Relaxed structures: La3O4At

In La3O4At, one O atom in 16 was replaced by S or Se. All runs used one cell of 32 atoms, in which the atoms and the lattice relaxed.

La3O4At (P4/mmm), relaxed in r2SCAN (VASP):
{"group": "P4/mmm", "cell": {"a": 4.158, "c": 9.924}, "sites": [["At", "1b", 0, 0, 0.5], ["La", "1a", 0, 0, 0], ["La", "2h", 0.5, 0.5, 0.2489], ["O", "4i", 0, 0.5, 0.1483]]}

S substituting for O in La3O4At (P4/mmm), 1 in 16, relaxed in r2SCAN (VASP):
32
Lattice="0 8.324 0 -8.5199 0 0 4.2599 4.162 9.9968" pbc="T T T"
La -4.26 4.194 0.014
La -4.26 8.292 0.014
O -4.26 2.081 1.387
O -4.26 6.243 1.448
O 0 6.243 1.37
O -6.257 4.162 1.532
O -2.263 4.162 1.532
O -6.257 8.324 1.532
O -2.263 8.324 1.532
S 0 2.081 1.595
La -6.376 6.243 2.443
La -2.144 6.243 2.443
La -6.124 2.081 2.603
La -2.396 2.081 2.603
At -4.26 4.186 5.034
At -4.26 8.3 5.034
At 0 4.185 5.058
At 0 8.301 5.058
La -2.086 10.405 7.472
La 2.086 10.405 7.472
La -2.111 6.243 7.559
La 2.111 6.243 7.559
O -4.26 6.243 8.432
O -4.26 10.405 8.378
O -2.15 4.126 8.534
O 2.15 4.126 8.534
O 0 6.243 8.505
O -2.15 8.36 8.534
O 2.15 8.36 8.534
O 0 10.405 8.478
La -4.26 8.429 9.862
La -4.26 12.381 9.862

S substituting for O in La3O4At (P4/mmm), 1 in 16, relaxed in PBEsol (VASP):
32
Lattice="0 8.2413 0 -8.4233 0 0 4.2116 4.1207 9.8114" pbc="T T T"
La -4.212 4.154 0.003
La -4.212 8.208 0.003
O -4.212 2.06 1.355
O -4.212 6.181 1.444
O 0 6.181 1.366
O -6.198 4.118 1.513
O -2.225 4.118 1.513
O -6.198 8.244 1.513
O -2.225 8.244 1.513
S 0 2.06 1.589
La -6.305 6.181 2.432
La -2.118 6.181 2.432
La -6.053 2.06 2.588
La -2.371 2.06 2.588
At -4.212 4.157 4.948
At -4.212 8.205 4.948
At 0 4.14 4.955
At 0 8.222 4.955
La -2.065 10.302 7.301
La 2.065 10.302 7.301
La -2.09 6.181 7.384
La 2.09 6.181 7.384
O -4.212 10.302 8.215
O -4.212 6.181 8.277
O 0 6.181 8.334
O 0 10.302 8.301
O -2.125 4.087 8.361
O 2.125 4.087 8.361
O -2.125 8.275 8.361
O 2.125 8.275 8.361
La -4.212 8.343 9.692
La -4.212 12.26 9.692

Se substituting for O in La3O4At (P4/mmm), 1 in 16, relaxed in r2SCAN (VASP):
32
Lattice="0 8.324 0 -8.5936 0 0 4.2968 4.162 10.0359" pbc="T T T"
La -4.297 4.203 0.017
La -4.297 8.282 0.017
O -4.297 2.081 1.334
O 0 6.243 1.333
O -4.297 6.243 1.434
O -6.254 4.158 1.561
O -2.339 4.158 1.561
O -6.254 8.328 1.561
O -2.339 8.328 1.561
Se 0 2.081 1.673
La -6.427 6.243 2.43
La -2.167 6.243 2.43
La -6.096 2.081 2.632
La -2.498 2.081 2.632
At -4.297 4.197 5.071
At 0 4.196 5.119
At -4.297 8.289 5.071
At 0 8.29 5.119
La -2.089 10.405 7.493
La 2.089 10.405 7.493
La -2.119 6.243 7.6
La 2.119 6.243 7.6
O -4.297 10.405 8.374
O -4.297 6.243 8.458
O 0 6.243 8.523
O 0 10.405 8.492
O -2.178 4.118 8.574
O 2.178 4.118 8.574
O -2.178 8.368 8.574
O 2.178 8.368 8.574
La -4.297 8.445 9.844
La -4.297 12.365 9.844

Se substituting for O in La3O4At (P4/mmm), 1 in 16, relaxed in PBEsol (VASP):
32
Lattice="0 8.2401 0 -8.4926 0 0 4.2463 4.12 9.8559" pbc="T T T"
La -4.246 4.159 0.005
La -4.246 8.201 0.005
O -4.246 2.06 1.303
O 0 6.18 1.336
O -4.246 6.18 1.425
O -6.193 4.112 1.541
O -2.3 4.112 1.541
O -6.193 8.248 1.541
O -2.3 8.248 1.541
Se 0 2.06 1.672
La -6.351 6.18 2.422
La -2.141 6.18 2.422
La -6.019 2.06 2.62
La -2.473 2.06 2.62
At -4.246 4.171 4.994
At 0 4.154 5.013
At -4.246 8.189 4.994
At 0 8.206 5.013
La -2.068 10.3 7.325
La 2.068 10.3 7.325
La -2.096 6.18 7.431
La 2.096 6.18 7.431
O -4.246 10.3 8.211
O -4.246 6.18 8.312
O 0 10.3 8.324
O -2.153 4.077 8.404
O 2.153 4.077 8.404
O 0 6.18 8.351
O -2.153 8.283 8.404
O 2.153 8.283 8.404
La -4.246 8.358 9.682
La -4.246 12.242 9.682
